Relaxed surfaces of SrMgSi (Pnma)

Miller indices refer to the conventional cell with roughly a = 7.8 Å, b = 4.6 Å, c = 8.5 Å. A slab's termination, or an adsorbate's site, needn't be the most stable one. Unless it was free, the lattice is the bulk crystal's, which may come from another functional.

A (101) slab (8 Mg, 8 Si and 8 Sr atoms), relaxed in r2SCAN:
24
Lattice="4.5961 0 0 0 11.5312 0 0 0 24.9384" pbc="T T F"
Sr 3.447 10.671 7.506
Sr 1.149 5.379 7.873
Si 1.149 8.417 7.928
Mg 3.447 2.604 8.585
Si 1.149 1.233 8.925
Mg 3.447 7.776 9.152
Si 3.447 4.923 10.08
Mg 1.149 10.025 10.055
Mg 1.149 3.419 10.727
Sr 3.447 0.998 11.36
Sr 1.149 7.026 11.488
Si 3.447 9.337 11.593
Si 1.149 2.194 13.345
Sr 3.447 4.505 13.45
Sr 1.149 10.533 13.578
Mg 3.447 8.112 14.211
Mg 3.447 1.506 14.884
Si 1.149 6.608 14.858
Mg 1.149 3.755 15.786
Si 3.447 10.298 16.014
Mg 1.149 8.927 16.354
Si 3.447 3.114 17.01
Sr 3.447 6.152 17.066
Sr 1.149 0.86 17.432

A (100) slab (8 Mg, 8 Si and 8 Sr atoms), relaxed in r2SCAN:
24
Lattice="4.5961 0 0 0 8.4756 0 0 0 30.817" pbc="T T F"
Sr 1.149 5.827 7.891
Mg 1.149 0.755 8.869
Si 3.447 7.571 9.156
Si 1.149 3.373 9.846
Mg 3.447 4.722 10.332
Sr 3.447 1.578 11.353
Sr 1.149 6.869 11.628
Mg 1.149 3.677 12.635
Si 3.447 5.162 13.209
Si 1.149 0.903 13.686
Mg 3.447 7.925 14.285
Sr 3.447 2.669 15.287
Sr 1.149 5.807 15.53
Mg 1.149 0.551 16.532
Si 3.447 7.573 17.131
Si 1.149 3.314 17.608
Mg 3.447 4.798 18.182
Sr 3.447 1.606 19.189
Sr 1.149 6.898 19.464
Mg 1.149 3.753 20.485
Si 3.447 5.103 20.971
Si 1.149 0.904 21.661
Mg 3.447 7.721 21.948
Sr 3.447 2.649 22.926

A (001) slab (8 Mg, 8 Si and 8 Sr atoms), relaxed in r2SCAN:
24
Lattice="4.5961 0 0 0 7.8187 0 0 0 31.2361" pbc="T T F"
Sr 3.447 0.191 7.608
Si 1.149 2.124 8.433
Mg 1.149 4.773 8.73
Mg 3.447 2.857 9.66
Si 3.447 5.657 10.007
Sr 1.149 0.088 10.78
Sr 1.149 3.961 11.93
Si 3.447 1.706 12.618
Mg 3.447 6.731 12.946
Mg 1.149 1.099 14.043
Si 1.149 6.102 14.369
Sr 3.447 3.8 15.062
Sr 3.447 7.709 16.174
Si 1.149 2.193 16.867
Mg 1.149 5.009 17.194
Mg 3.447 2.822 18.29
Si 3.447 5.615 18.618
Sr 1.149 0.052 19.306
Sr 1.149 3.997 20.456
Si 3.447 1.747 21.229
Mg 3.447 6.767 21.576
Mg 1.149 0.863 22.506
Si 1.149 6.033 22.803
Sr 3.447 4.101 23.628

A (102) slab (12 Mg, 12 Si and 12 Sr atoms), relaxed in r2SCAN:
36
Lattice="4.5961 0 0 0 17.7867 0 0 0 26.4763" pbc="T T F"
Mg 1.149 15.862 7.92
Sr 3.447 0.887 8.057
Mg 3.447 8.39 8.676
Sr 3.447 4.871 8.826
Si 3.447 15.597 9.181
Si 1.149 6.988 9.471
Si 1.149 2.432 9.624
Sr 1.149 13.004 9.733
Si 3.447 10.76 9.771
Mg 1.149 9.614 10.437
Sr 1.149 17.239 10.992
Mg 3.447 2.362 11.22
Mg 1.149 4.792 11.305
Sr 3.447 7.614 11.852
Mg 3.447 15.023 12.198
Sr 3.447 11.458 12.742
Si 3.447 4.552 12.826
Si 1.149 13.846 13.173
Si 3.447 17.688 13.303
Sr 1.149 2.29 13.734
Si 1.149 9.196 13.65
Mg 1.149 16.512 14.279
Sr 1.149 6.134 14.624
Mg 3.447 8.956 15.171
Mg 1.149 11.386 15.257
Sr 3.447 14.295 15.484
Mg 3.447 4.134 16.039
Sr 3.447 0.744 16.743
Si 1.149 2.988 16.705
Si 3.447 11.316 16.853
Si 3.447 6.76 17.006
Si 1.149 15.938 17.295
Sr 1.149 8.877 17.65
Mg 1.149 5.358 17.801
Sr 1.149 12.861 18.42
Mg 3.447 15.673 18.556
